Relaxed structures from a DFT study of interstitial H at the threading edge (a-type) dislocation in SiC (P63mc)

They can include metastable forms and reference structures, such as a clean host or a free molecule. Learned potentials proposed many of the starting structures, and made any amorphous part.

The defect in the perfect supercell (C240HSi240, net moment 1 μB), relaxed in r2SCAN:
481
Lattice="15.3883 -15.992 0 15.3883 15.992 0 0 0 10.0766" pbc="T T T"
Si 12.308 -10.658 -0.001
Si 18.465 -10.658 -0.001
Si 6.156 0.001 -0.001
Si 24.617 0.001 -0.001
Si 4.613 2.666 0.003
Si 7.692 2.666 -0.001
Si 10.77 2.666 -0.001
Si 20.003 2.666 -0.001
Si 23.081 2.666 -0.001
Si 26.16 2.666 0.003
Si 6.154 5.332 -0.001
Si 9.231 5.331 -0.001
Si 12.309 5.332 -0.001
Si 15.387 5.332 -0.001
Si 18.464 5.332 -0.001
Si 21.542 5.332 -0.001
Si 24.619 5.332 -0.001
Si 13.848 7.997 -0.001
Si 16.925 7.997 -0.001
Si 12.308 10.661 -0.001
Si 15.387 10.664 0.003
Si 18.465 10.66 0
H 0.002 0.001 1.121
C 13.854 -13.333 1.89
C 16.919 -13.333 1.89
C 12.308 -10.659 1.887
C 15.386 -10.659 1.884
C 18.465 -10.659 1.886
C 7.692 -7.995 1.887
C 10.77 -7.995 1.887
C 13.847 -7.994 1.887
C 16.926 -7.994 1.887
C 20.003 -7.995 1.887
C 6.154 -5.33 1.887
C 9.231 -5.329 1.887
C 12.309 -5.329 1.887
C 15.387 -5.329 1.887
C 18.464 -5.329 1.887
C 21.542 -5.329 1.887
C 24.619 -5.33 1.887
C 4.615 -2.665 1.885
C 7.693 -2.664 1.887
C 10.77 -2.664 1.887
C 13.848 -2.664 1.887
C 16.925 -2.664 1.887
C 20.003 -2.664 1.887
C 23.08 -2.664 1.887
C 26.158 -2.665 1.885
C 3.066 0 1.89
C 6.155 0.002 1.887
C 9.232 0.001 1.887
C 12.309 0.001 1.887
C 15.387 0.001 1.887
C 18.464 0.001 1.887
C 21.541 0.001 1.887
C 24.618 0.002 1.887
C 27.707 0 1.89
C 4.614 2.666 1.891
C 7.692 2.666 1.888
C 10.77 2.666 1.888
C 13.848 2.666 1.888
C 16.925 2.666 1.888
C 20.003 2.666 1.888
C 23.081 2.666 1.888
C 26.16 2.666 1.891
C 6.154 5.332 1.888
C 9.231 5.331 1.888
C 12.309 5.332 1.888
C 15.387 5.332 1.888
C 18.464 5.332 1.888
C 21.542 5.331 1.888
C 24.62 5.332 1.888
C 7.692 7.997 1.887
C 10.77 7.997 1.888
C 13.848 7.997 1.888
C 16.925 7.997 1.888
C 20.003 7.997 1.888
C 12.309 10.661 1.887
C 15.386 10.664 1.891
C 18.465 10.661 1.887
C 13.851 13.337 1.89
C 16.922 13.337 1.89
C -0.001 0.001 2.24
Si 13.847 -11.546 2.515
Si 16.926 -11.546 2.515
Si 9.231 -8.883 2.519
Si 12.309 -8.882 2.518
Si 15.387 -8.882 2.517
Si 18.464 -8.882 2.518
Si 21.542 -8.883 2.519
Si 7.693 -6.218 2.518
Si 10.77 -6.218 2.518
Si 13.848 -6.217 2.518
Si 16.925 -6.217 2.518
Si 20.003 -6.218 2.518
Si 23.08 -6.218 2.518
Si 6.155 -3.553 2.518
Si 9.232 -3.553 2.518
Si 12.309 -3.552 2.518
Si 15.386 -3.552 2.518
Si 18.464 -3.552 2.518
Si 21.541 -3.553 2.518
Si 24.618 -3.553 2.518
Si 4.618 -0.888 2.515
Si 7.693 -0.887 2.519
Si 10.771 -0.887 2.518
Si 13.848 -0.887 2.518
Si 16.925 -0.887 2.518
Si 20.003 -0.887 2.518
Si 23.08 -0.887 2.519
Si 26.155 -0.888 2.515
Si 3.075 1.777 2.522
Si 6.154 1.778 2.52
Si 9.231 1.778 2.519
Si 12.309 1.778 2.519
Si 15.386 1.778 2.519
Si 18.464 1.778 2.519
Si 21.542 1.778 2.519
Si 24.619 1.778 2.52
Si 27.698 1.777 2.522
Si 4.615 4.443 2.52
Si 7.692 4.443 2.519
Si 10.77 4.443 2.519
Si 13.848 4.443 2.519
Si 16.925 4.443 2.519
Si 20.003 4.443 2.519
Si 23.081 4.443 2.519
Si 26.158 4.443 2.52
Si 9.231 7.108 2.519
Si 12.309 7.108 2.519
Si 15.386 7.108 2.519
Si 18.464 7.108 2.519
Si 21.542 7.108 2.519
Si 10.769 9.773 2.519
Si 13.848 9.774 2.52
Si 16.925 9.774 2.52
Si 20.004 9.773 2.519
Si 12.307 12.437 2.515
Si 15.387 12.441 2.522
Si 18.466 12.437 2.515
Si 15.386 -14.176 2.596
Si 1.571 -0.907 2.596
Si 29.202 -0.907 2.596
C 13.845 -11.54 4.407
C 16.928 -11.54 4.407
C 9.231 -8.883 4.413
C 12.308 -8.88 4.413
C 15.387 -8.881 4.412
C 18.465 -8.881 4.413
C 21.542 -8.883 4.413
C 7.693 -6.219 4.413
C 10.77 -6.217 4.413
C 13.848 -6.217 4.413
C 16.925 -6.217 4.413
C 20.003 -6.217 4.413
C 23.08 -6.219 4.413
C 6.156 -3.554 4.412
C 9.232 -3.553 4.413
C 12.309 -3.552 4.413
C 15.387 -3.552 4.413
C 18.464 -3.552 4.413
C 21.541 -3.553 4.413
C 24.617 -3.554 4.412
C 4.624 -0.889 4.407
C 7.696 -0.888 4.413
C 10.771 -0.887 4.413
C 13.848 -0.887 4.413
C 16.925 -0.887 4.413
C 20.002 -0.887 4.413
C 23.078 -0.888 4.413
C 26.149 -0.889 4.407
C 3.074 1.777 4.417
C 6.154 1.778 4.414
C 9.232 1.778 4.413
C 12.309 1.778 4.413
C 15.386 1.778 4.413
C 18.464 1.778 4.413
C 21.541 1.778 4.413
C 24.619 1.778 4.414
C 27.699 1.777 4.417
C 4.615 4.444 4.414
C 7.692 4.443 4.414
C 10.77 4.443 4.413
C 13.848 4.443 4.413
C 16.925 4.443 4.413
C 20.003 4.443 4.413
C 23.081 4.443 4.413
C 26.158 4.444 4.414
C 9.23 7.108 4.413
C 12.309 7.108 4.414
C 15.386 7.108 4.414
C 18.464 7.108 4.414
C 21.543 7.108 4.413
C 10.768 9.771 4.413
C 13.847 9.773 4.414
C 16.926 9.773 4.414
C 20.005 9.771 4.413
C 12.303 12.432 4.407
C 15.387 12.441 4.418
C 18.47 12.432 4.407
C 15.386 -14.187 4.466
C 1.561 -0.901 4.467
C 29.212 -0.901 4.466
Si 13.843 -13.307 5.045
Si 16.93 -13.307 5.045
Si 12.307 -10.656 5.036
Si 15.386 -10.657 5.034
Si 18.466 -10.656 5.036
Si 7.693 -7.995 5.037
Si 10.77 -7.993 5.037
Si 13.847 -7.993 5.036
Si 16.926 -7.993 5.036
Si 20.004 -7.993 5.037
Si 6.155 -5.331 5.037
Si 9.232 -5.329 5.037
Si 12.309 -5.329 5.037
Si 15.387 -5.329 5.037
Si 18.464 -5.329 5.037
Si 21.542 -5.329 5.037
Si 24.618 -5.331 5.037
Si 4.617 -2.666 5.035
Si 7.694 -2.665 5.037
Si 10.771 -2.664 5.037
Si 13.848 -2.664 5.037
Si 16.925 -2.664 5.037
Si 20.003 -2.664 5.037
Si 23.079 -2.665 5.036
Si 26.156 -2.666 5.035
Si -0.002 0.001 5.033
Si 3.094 -0.005 5.045
Si 6.158 0.001 5.036
Si 9.233 0.001 5.037
Si 12.31 0.001 5.037
Si 15.387 0.001 5.037
Si 18.463 0.001 5.037
Si 21.54 0.001 5.037
Si 24.615 0.001 5.036
Si 27.679 -0.004 5.045
Si 4.615 2.667 5.039
Si 7.693 2.667 5.038
Si 10.77 2.666 5.037
Si 13.848 2.666 5.037
Si 16.925 2.666 5.037
Si 20.003 2.666 5.037
Si 23.08 2.667 5.038
Si 26.158 2.667 5.038
Si 6.154 5.332 5.038
Si 9.231 5.331 5.037
Si 12.309 5.331 5.037
Si 15.387 5.331 5.037
Si 18.464 5.331 5.037
Si 21.542 5.331 5.037
Si 24.619 5.332 5.038
Si 7.692 7.997 5.037
Si 10.769 7.995 5.037
Si 13.848 7.996 5.038
Si 16.925 7.996 5.038
Si 20.004 7.995 5.037
Si 12.306 10.658 5.036
Si 15.386 10.662 5.039
Si 18.467 10.658 5.036
Si 13.834 13.314 5.046
Si 16.939 13.314 5.045
C 13.841 -13.305 6.919
C 16.932 -13.306 6.919
C 12.307 -10.657 6.926
C 15.387 -10.656 6.924
C 18.466 -10.657 6.926
C 7.692 -7.995 6.926
C 10.769 -7.993 6.926
C 13.847 -7.993 6.925
C 16.926 -7.993 6.925
C 20.004 -7.993 6.926
C 6.155 -5.331 6.925
C 9.231 -5.329 6.925
C 12.309 -5.329 6.925
C 15.387 -5.329 6.925
C 18.464 -5.329 6.925
C 21.542 -5.329 6.925
C 24.619 -5.331 6.925
C 4.618 -2.666 6.924
C 7.694 -2.664 6.925
C 10.771 -2.664 6.925
C 13.848 -2.664 6.925
C 16.925 -2.664 6.925
C 20.002 -2.664 6.925
C 23.079 -2.665 6.925
C 26.155 -2.666 6.924
C -0.002 0.001 6.935
C 3.097 -0.003 6.919
C 6.157 0.001 6.926
C 9.233 0.001 6.926
C 12.31 0.001 6.926
C 15.387 0.001 6.926
C 18.463 0.001 6.926
C 21.54 0.001 6.926
C 24.616 0.001 6.926
C 27.676 -0.003 6.919
C 4.617 2.668 6.928
C 7.694 2.667 6.926
C 10.771 2.666 6.926
C 13.848 2.666 6.926
C 16.925 2.666 6.926
C 20.003 2.666 6.926
C 23.08 2.667 6.926
C 26.156 2.668 6.928
C 6.154 5.332 6.926
C 9.231 5.331 6.926
C 12.309 5.331 6.926
C 15.386 5.331 6.926
C 18.464 5.331 6.926
C 21.542 5.331 6.926
C 24.619 5.332 6.926
C 7.692 7.997 6.926
C 10.769 7.995 6.926
C 13.848 7.996 6.927
C 16.926 7.996 6.927
C 20.004 7.995 6.926
C 12.307 10.659 6.926
C 15.387 10.66 6.929
C 18.466 10.659 6.926
C 13.834 13.312 6.919
C 16.939 13.312 6.919
Si 1.577 0.913 7.504
Si 29.196 0.913 7.505
Si 15.387 14.17 7.505
Si 12.303 -12.432 7.562
Si 15.387 -12.432 7.551
Si 18.47 -12.432 7.562
Si 10.769 -9.769 7.557
Si 13.847 -9.769 7.556
Si 16.926 -9.769 7.556
Si 20.005 -9.769 7.557
Si 9.231 -7.106 7.557
Si 12.308 -7.105 7.556
Si 15.387 -7.106 7.556
Si 18.465 -7.105 7.556
Si 21.542 -7.106 7.557
Si 4.616 -4.443 7.556
Si 7.693 -4.441 7.556
Si 10.77 -4.441 7.556
Si 13.848 -4.441 7.556
Si 16.925 -4.441 7.556
Si 20.003 -4.441 7.556
Si 23.081 -4.441 7.556
Si 26.157 -4.443 7.556
Si 3.08 -1.779 7.551
Si 6.156 -1.776 7.556
Si 9.232 -1.776 7.556
Si 12.309 -1.776 7.557
Si 15.387 -1.776 7.556
Si 18.464 -1.776 7.557
Si 21.541 -1.776 7.556
Si 24.617 -1.776 7.556
Si 27.693 -1.778 7.551
Si 4.622 0.892 7.563
Si 7.695 0.89 7.557
Si 10.771 0.89 7.557
Si 13.848 0.89 7.557
Si 16.925 0.89 7.557
Si 20.002 0.89 7.557
Si 23.078 0.89 7.557
Si 26.151 0.892 7.562
Si 6.155 3.556 7.558
Si 9.232 3.555 7.557
Si 12.309 3.555 7.557
Si 15.386 3.555 7.557
Si 18.464 3.555 7.557
Si 21.541 3.555 7.557
Si 24.618 3.556 7.558
Si 7.693 6.22 7.557
Si 10.77 6.219 7.557
Si 13.848 6.219 7.557
Si 16.925 6.219 7.557
Si 20.003 6.219 7.557
Si 23.08 6.22 7.557
Si 9.231 8.885 7.556
Si 12.308 8.883 7.557
Si 15.387 8.883 7.558
Si 18.465 8.883 7.557
Si 21.542 8.885 7.556
Si 13.846 11.543 7.563
Si 16.927 11.543 7.563
C 15.386 -12.438 9.447
C 3.075 -1.775 9.447
C 27.698 -1.775 9.448
C 1.576 0.912 9.387
C 29.197 0.912 9.388
C 15.387 14.171 9.388
C 12.309 -12.435 9.457
C 18.463 -12.436 9.457
C 10.769 -9.771 9.451
C 13.847 -9.771 9.45
C 16.926 -9.771 9.45
C 20.004 -9.771 9.451
C 9.231 -7.106 9.451
C 12.309 -7.106 9.451
C 15.386 -7.106 9.451
C 18.464 -7.106 9.451
C 21.542 -7.106 9.451
C 4.615 -4.442 9.451
C 7.692 -4.441 9.451
C 10.77 -4.441 9.451
C 13.848 -4.441 9.451
C 16.925 -4.441 9.451
C 20.003 -4.441 9.451
C 23.081 -4.441 9.451
C 26.158 -4.442 9.451
C 6.154 -1.775 9.451
C 9.231 -1.776 9.451
C 12.309 -1.776 9.451
C 15.386 -1.776 9.451
C 18.464 -1.776 9.451
C 21.542 -1.776 9.451
C 24.619 -1.775 9.451
C 4.615 0.888 9.457
C 7.693 0.89 9.451
C 10.771 0.89 9.452
C 13.848 0.89 9.451
C 16.925 0.89 9.451
C 20.003 0.89 9.452
C 23.08 0.89 9.451
C 26.157 0.888 9.457
C 6.153 3.554 9.453
C 9.231 3.555 9.452
C 12.309 3.555 9.452
C 15.386 3.555 9.452
C 18.464 3.555 9.452
C 21.542 3.555 9.452
C 24.62 3.554 9.453
C 7.693 6.22 9.452
C 10.77 6.22 9.452
C 13.848 6.22 9.452
C 16.925 6.22 9.452
C 20.003 6.22 9.452
C 23.081 6.22 9.452
C 9.231 8.885 9.451
C 12.309 8.885 9.452
C 15.387 8.887 9.453
C 18.464 8.884 9.451
C 21.542 8.885 9.451
C 13.846 11.551 9.457
C 16.927 11.551 9.457
Si -0.001 0.002 9.572
Si 13.85 -13.323 10.075
Si 16.922 -13.324 10.075
Si 15.386 -10.658 10.073
Si 7.692 -7.995 10.075
Si 10.77 -7.994 10.075
Si 13.848 -7.994 10.075
Si 16.925 -7.994 10.075
Si 20.003 -7.994 10.075
Si 6.154 -5.33 10.075
Si 9.231 -5.329 10.075
Si 12.309 -5.329 10.075
Si 15.386 -5.329 10.075
Si 18.464 -5.329 10.075
Si 21.542 -5.329 10.075
Si 24.619 -5.33 10.075
Si 4.616 -2.665 10.073
Si 7.693 -2.664 10.075
Si 10.77 -2.664 10.075
Si 13.848 -2.664 10.075
Si 16.925 -2.664 10.075
Si 20.003 -2.664 10.075
Si 23.08 -2.664 10.075
Si 26.157 -2.665 10.073
Si 3.076 -0.002 10.075
Si 9.232 0.001 10.075
Si 12.309 0.001 10.075
Si 15.386 0.001 10.075
Si 18.464 0.001 10.075
Si 21.541 0.001 10.075
Si 27.697 -0.002 10.075
Si 13.848 2.666 10.075
Si 16.925 2.666 10.075
Si 7.692 7.997 10.075
Si 10.77 7.996 10.075
Si 20.003 7.996 10.075
Si 13.845 13.33 10.075
Si 16.928 13.33 10.075

The defect in the perfect supercell (C240HSi240, net moment 1 μB), relaxed in r2SCAN:
481
Lattice="15.3883 -15.992 0 15.3883 15.992 0 0 0 10.0766" pbc="T T T"
Si 13.849 -13.326 0
Si 16.927 -13.326 0
Si 12.309 -10.662 0
Si 15.387 -10.661 0
Si 18.465 -10.662 0
Si 7.693 -7.997 0
Si 10.771 -7.997 0
Si 13.848 -7.997 0
Si 16.926 -7.997 0
Si 20.003 -7.997 0
Si 6.155 -5.332 0
Si 9.232 -5.331 0
Si 12.309 -5.331 0
Si 15.387 -5.331 0
Si 18.464 -5.332 0
Si 21.541 -5.332 0
Si 24.612 -5.336 0.003
Si 4.616 -2.666 0
Si 7.693 -2.666 0
Si 10.771 -2.666 0
Si 13.848 -2.666 0
Si 16.925 -2.666 0
Si 20.003 -2.666 0
Si 23.079 -2.666 0
Si 26.153 -2.662 0.011
Si 0 0.001 0
Si 3.077 0 0
Si 6.154 -0.001 0
Si 9.232 -0.001 0
Si 12.309 -0.001 0
Si 15.387 -0.001 0
Si 18.464 -0.001 0
Si 21.542 0 0
Si 24.619 0.001 0
Si 27.698 0.009 0.003
Si 4.615 2.665 0
Si 7.693 2.664 0
Si 10.771 2.664 0
Si 13.848 2.664 0
Si 16.926 2.664 0
Si 20.003 2.665 0
Si 23.081 2.665 0
Si 26.158 2.666 0
Si 6.154 5.329 0
Si 9.232 5.329 0
Si 12.31 5.329 0
Si 15.388 5.329 0
Si 18.465 5.329 0
Si 21.542 5.33 0
Si 24.62 5.331 0
Si 7.692 7.994 0
Si 10.77 7.993 0
Si 13.849 7.993 0
Si 16.927 7.994 0
Si 20.004 7.995 0
Si 12.31 10.653 0.011
Si 15.396 10.656 0.003
Si 18.467 10.66 0
Si 13.854 13.329 0.01
Si 16.928 13.326 0
C 13.849 -13.326 1.889
C 16.926 -13.327 1.889
C 12.31 -10.662 1.889
C 15.387 -10.662 1.889
C 18.465 -10.662 1.889
C 7.693 -7.997 1.889
C 10.771 -7.997 1.889
C 13.848 -7.997 1.889
C 16.926 -7.997 1.889
C 20.003 -7.997 1.889
C 6.155 -5.331 1.889
C 9.232 -5.331 1.889
C 12.31 -5.331 1.889
C 15.387 -5.331 1.889
C 18.464 -5.331 1.889
C 21.541 -5.332 1.889
C 24.618 -5.333 1.89
C 4.616 -2.666 1.889
C 7.693 -2.666 1.889
C 10.771 -2.666 1.889
C 13.848 -2.666 1.889
C 16.926 -2.666 1.889
C 20.003 -2.666 1.889
C 23.08 -2.666 1.888
C 26.157 -2.665 1.894
C 0 0 1.888
C 3.077 -0.001 1.889
C 6.154 -0.001 1.889
C 9.232 -0.001 1.889
C 12.309 -0.001 1.889
C 15.387 -0.001 1.889
C 18.465 -0.001 1.889
C 21.542 -0.001 1.889
C 24.619 0 1.888
C 27.698 0.002 1.89
C 4.615 2.665 1.889
C 7.693 2.664 1.889
C 10.771 2.664 1.889
C 13.848 2.664 1.889
C 16.926 2.664 1.889
C 20.004 2.665 1.889
C 23.081 2.665 1.889
C 26.159 2.666 1.889
C 6.154 5.329 1.889
C 9.232 5.329 1.889
C 12.31 5.329 1.889
C 15.388 5.329 1.889
C 18.465 5.329 1.889
C 21.543 5.33 1.889
C 24.62 5.33 1.889
C 7.692 7.994 1.889
C 10.77 7.994 1.888
C 13.849 7.994 1.888
C 16.927 7.994 1.889
C 20.004 7.995 1.889
C 12.31 10.658 1.894
C 15.39 10.659 1.89
C 18.466 10.66 1.889
C 13.85 13.327 1.894
C 16.927 13.326 1.888
Si 15.388 -14.215 2.52
Si 16.926 -11.55 2.52
Si 13.849 -11.55 2.521
Si 9.232 -8.885 2.52
Si 12.31 -8.885 2.52
Si 15.387 -8.885 2.52
Si 18.465 -8.885 2.52
Si 21.542 -8.886 2.521
Si 7.693 -6.22 2.52
Si 10.771 -6.22 2.52
Si 13.848 -6.22 2.52
Si 16.926 -6.22 2.52
Si 20.003 -6.22 2.521
Si 23.079 -6.221 2.522
Si 6.155 -3.555 2.52
Si 9.232 -3.555 2.52
Si 12.31 -3.554 2.52
Si 15.387 -3.555 2.52
Si 18.464 -3.555 2.52
Si 21.541 -3.555 2.52
Si 24.617 -3.556 2.52
Si 1.538 -0.889 2.52
Si 4.616 -0.889 2.52
Si 7.693 -0.889 2.52
Si 10.771 -0.889 2.52
Si 13.848 -0.889 2.52
Si 16.926 -0.889 2.52
Si 20.003 -0.889 2.52
Si 23.081 -0.889 2.52
Si 26.159 -0.886 2.52
Si 29.237 -0.886 2.521
Si 3.077 1.776 2.52
Si 6.154 1.776 2.52
Si 9.232 1.776 2.52
Si 12.31 1.776 2.52
Si 15.387 1.776 2.52
Si 18.465 1.776 2.52
Si 21.543 1.776 2.52
Si 24.62 1.777 2.52
Si 27.698 1.779 2.522
Si 4.615 4.441 2.52
Si 7.693 4.441 2.52
Si 10.771 4.441 2.52
Si 13.849 4.441 2.52
Si 16.926 4.441 2.52
Si 20.004 4.441 2.52
Si 23.081 4.442 2.52
Si 26.159 4.442 2.521
Si 9.231 7.106 2.52
Si 12.31 7.106 2.52
Si 15.388 7.106 2.52
Si 18.466 7.106 2.521
Si 21.543 7.107 2.52
Si 10.768 9.77 2.52
Si 13.851 9.77 2.52
Si 16.928 9.771 2.522
Si 20.005 9.772 2.521
Si 12.31 12.437 2.521
Si 15.39 12.436 2.521
Si 18.466 12.437 2.52
C 15.388 -14.215 4.415
C 13.848 -11.55 4.415
C 16.926 -11.55 4.415
C 9.232 -8.885 4.415
C 12.309 -8.885 4.415
C 15.387 -8.885 4.415
C 18.465 -8.885 4.415
C 21.542 -8.886 4.415
C 7.693 -6.22 4.415
C 10.771 -6.22 4.415
C 13.848 -6.22 4.415
C 16.926 -6.22 4.415
C 20.003 -6.22 4.415
C 23.08 -6.221 4.416
C 6.155 -3.555 4.415
C 9.232 -3.555 4.415
C 12.309 -3.555 4.415
C 15.387 -3.555 4.415
C 18.464 -3.555 4.415
C 21.541 -3.555 4.415
C 24.617 -3.556 4.412
C 1.538 -0.889 4.415
C 4.616 -0.889 4.415
C 7.693 -0.889 4.415
C 10.771 -0.889 4.415
C 13.848 -0.889 4.415
C 16.926 -0.889 4.415
C 20.003 -0.889 4.415
C 23.081 -0.889 4.415
C 26.159 -0.885 4.412
C 29.237 -0.886 4.412
C 3.077 1.776 4.415
C 6.154 1.776 4.415
C 9.232 1.776 4.415
C 12.309 1.776 4.415
C 15.387 1.776 4.415
C 18.465 1.776 4.415
C 21.543 1.776 4.415
C 24.62 1.777 4.415
C 27.698 1.778 4.416
C 4.615 4.441 4.415
C 7.693 4.441 4.415
C 10.771 4.441 4.415
C 13.848 4.441 4.415
C 16.926 4.441 4.415
C 20.004 4.441 4.415
C 23.081 4.442 4.415
C 26.159 4.442 4.415
C 9.231 7.106 4.415
C 12.31 7.106 4.415
C 15.388 7.106 4.415
C 18.465 7.106 4.415
C 21.543 7.107 4.415
C 10.767 9.77 4.412
C 13.851 9.77 4.412
C 16.927 9.771 4.416
C 20.004 9.772 4.415
C 12.31 12.437 4.413
C 15.39 12.436 4.412
C 18.466 12.437 4.415
Si 13.849 -13.326 5.039
Si 16.926 -13.327 5.039
Si 12.31 -10.662 5.039
Si 15.387 -10.662 5.039
Si 18.465 -10.662 5.039
Si 7.693 -7.997 5.039
Si 10.771 -7.997 5.039
Si 13.848 -7.996 5.039
Si 16.926 -7.997 5.039
Si 20.003 -7.997 5.039
Si 6.155 -5.332 5.039
Si 9.232 -5.331 5.039
Si 12.309 -5.331 5.039
Si 15.387 -5.331 5.039
Si 18.464 -5.331 5.039
Si 21.541 -5.332 5.039
Si 24.619 -5.332 5.04
Si 4.616 -2.666 5.039
Si 7.693 -2.666 5.039
Si 10.771 -2.666 5.039
Si 13.848 -2.666 5.039
Si 16.925 -2.666 5.039
Si 20.003 -2.666 5.039
Si 23.08 -2.666 5.039
Si 26.155 -2.664 5.028
Si -0.001 0.001 5.039
Si 3.077 -0.001 5.039
Si 6.154 -0.001 5.039
Si 9.232 -0.001 5.039
Si 12.309 -0.001 5.039
Si 15.387 -0.001 5.039
Si 18.465 -0.001 5.039
Si 21.542 -0.001 5.039
Si 24.62 0.001 5.039
Si 27.698 0 5.04
Si 4.615 2.665 5.039
Si 7.693 2.664 5.039
Si 10.771 2.664 5.039
Si 13.848 2.664 5.039
Si 16.926 2.664 5.039
Si 20.004 2.665 5.039
Si 23.081 2.665 5.039
Si 26.159 2.666 5.039
Si 6.154 5.33 5.039
Si 9.231 5.329 5.039
Si 12.309 5.329 5.039
Si 15.388 5.329 5.039
Si 18.465 5.33 5.039
Si 21.543 5.33 5.039
Si 24.62 5.33 5.039
Si 7.692 7.995 5.039
Si 10.77 7.994 5.039
Si 13.849 7.994 5.039
Si 16.927 7.995 5.039
Si 20.004 7.995 5.039
Si 12.31 10.656 5.028
Si 15.388 10.66 5.04
Si 18.466 10.66 5.039
Si 13.853 13.328 5.029
Si 16.928 13.326 5.039
C 13.849 -13.327 6.928
C 16.927 -13.326 6.927
C 12.31 -10.662 6.928
C 15.387 -10.662 6.928
C 18.465 -10.662 6.928
C 7.693 -7.997 6.928
C 10.771 -7.997 6.928
C 13.848 -7.997 6.928
C 16.926 -7.997 6.928
C 20.003 -7.997 6.928
C 6.155 -5.331 6.928
C 9.232 -5.331 6.928
C 12.309 -5.331 6.928
C 15.387 -5.331 6.928
C 18.464 -5.331 6.928
C 21.542 -5.332 6.928
C 24.62 -5.332 6.929
C 4.617 -2.666 6.927
C 7.694 -2.666 6.928
C 10.771 -2.666 6.928
C 13.848 -2.666 6.928
C 16.925 -2.666 6.928
C 20.002 -2.666 6.927
C 23.077 -2.666 6.928
C 26.138 -2.655 6.906
C 0.001 0.003 6.928
C 3.077 0 6.928
C 6.155 -0.001 6.928
C 9.232 -0.001 6.928
C 12.309 -0.001 6.928
C 15.387 -0.001 6.928
C 18.464 -0.001 6.928
C 21.542 0 6.928
C 24.618 0.003 6.928
C 27.698 -0.001 6.929
C 4.616 2.665 6.928
C 7.693 2.664 6.928
C 10.771 2.664 6.928
C 13.848 2.664 6.928
C 16.926 2.664 6.928
C 20.003 2.665 6.928
C 23.081 2.666 6.927
C 26.159 2.665 6.928
C 6.154 5.33 6.928
C 9.231 5.328 6.927
C 12.309 5.329 6.928
C 15.388 5.328 6.927
C 18.465 5.33 6.928
C 21.542 5.33 6.928
C 24.62 5.33 6.928
C 7.693 7.995 6.928
C 10.769 7.991 6.928
C 13.85 7.991 6.928
C 16.926 7.995 6.928
C 20.004 7.995 6.928
C 12.309 10.637 6.906
C 15.386 10.661 6.929
C 18.465 10.66 6.928
C 13.869 13.338 6.907
C 16.93 13.326 6.928
Si 12.31 -12.439 7.558
Si 15.387 -12.438 7.559
Si 18.465 -12.438 7.559
Si 10.771 -9.773 7.559
Si 13.848 -9.773 7.559
Si 16.926 -9.773 7.559
Si 20.004 -9.774 7.559
Si 9.232 -7.108 7.559
Si 12.309 -7.108 7.559
Si 15.387 -7.108 7.559
Si 18.465 -7.108 7.559
Si 21.542 -7.108 7.558
Si 4.616 -4.443 7.559
Si 7.693 -4.443 7.559
Si 10.771 -4.443 7.559
Si 13.848 -4.443 7.559
Si 16.925 -4.443 7.559
Si 20.003 -4.443 7.559
Si 23.081 -4.444 7.558
Si 26.17 -4.436 7.555
Si 3.079 -1.778 7.558
Si 6.155 -1.778 7.559
Si 9.232 -1.778 7.559
Si 12.309 -1.778 7.559
Si 15.387 -1.778 7.559
Si 18.464 -1.778 7.559
Si 21.54 -1.777 7.558
Si 24.613 -1.774 7.556
Si 27.698 -1.792 7.556
Si 1.539 0.89 7.558
Si 4.616 0.888 7.558
Si 7.693 0.887 7.559
Si 10.771 0.887 7.559
Si 13.848 0.887 7.559
Si 16.926 0.887 7.559
Si 20.003 0.888 7.559
Si 23.08 0.89 7.558
Si 26.16 0.888 7.558
Si 29.236 0.887 7.558
Si 6.154 3.553 7.559
Si 9.232 3.552 7.559
Si 12.31 3.552 7.559
Si 15.387 3.552 7.559
Si 18.465 3.553 7.559
Si 21.542 3.554 7.559
Si 24.62 3.554 7.559
Si 7.693 6.218 7.559
Si 10.77 6.216 7.558
Si 13.849 6.216 7.558
Si 16.926 6.218 7.559
Si 20.004 6.218 7.559
Si 23.081 6.219 7.559
Si 9.231 8.884 7.558
Si 12.31 8.876 7.556
Si 15.387 8.884 7.558
Si 18.465 8.884 7.558
Si 21.543 8.884 7.559
Si 16.925 11.548 7.558
Si 13.835 11.556 7.556
Si 15.394 14.218 7.555
H 12.305 12.436 8.263
C 12.31 -12.438 9.453
C 15.388 -12.438 9.453
C 18.465 -12.439 9.453
C 10.771 -9.773 9.453
C 13.848 -9.773 9.453
C 16.926 -9.773 9.453
C 20.004 -9.774 9.453
C 9.232 -7.108 9.453
C 12.309 -7.108 9.453
C 15.387 -7.108 9.453
C 18.465 -7.108 9.453
C 21.542 -7.109 9.453
C 4.616 -4.443 9.453
C 7.694 -4.443 9.453
C 10.771 -4.443 9.453
C 13.848 -4.443 9.453
C 16.925 -4.443 9.453
C 20.002 -4.443 9.453
C 23.079 -4.443 9.453
C 26.153 -4.446 9.464
C 3.078 -1.777 9.453
C 6.155 -1.778 9.453
C 9.232 -1.778 9.453
C 12.309 -1.778 9.453
C 15.387 -1.778 9.453
C 18.464 -1.778 9.453
C 21.541 -1.777 9.453
C 24.618 -1.776 9.452
C 27.698 -1.771 9.465
C 1.539 0.889 9.453
C 4.616 0.888 9.453
C 7.693 0.887 9.453
C 10.771 0.887 9.453
C 13.848 0.887 9.453
C 16.926 0.887 9.453
C 20.003 0.888 9.453
C 23.08 0.889 9.453
C 26.158 0.89 9.453
C 29.238 0.89 9.453
C 6.154 3.553 9.453
C 9.232 3.552 9.453
C 12.309 3.552 9.453
C 15.387 3.552 9.453
C 18.465 3.553 9.453
C 21.542 3.553 9.453
C 24.619 3.554 9.453
C 7.693 6.217 9.453
C 10.77 6.217 9.453
C 13.849 6.216 9.453
C 16.926 6.217 9.453
C 20.004 6.218 9.453
C 23.081 6.219 9.453
C 9.231 8.881 9.453
C 12.31 8.881 9.452
C 15.388 8.881 9.453
C 18.465 8.883 9.453
C 21.543 8.884 9.453
C 13.854 11.545 9.465
C 16.929 11.549 9.453
C 15.39 14.216 9.452
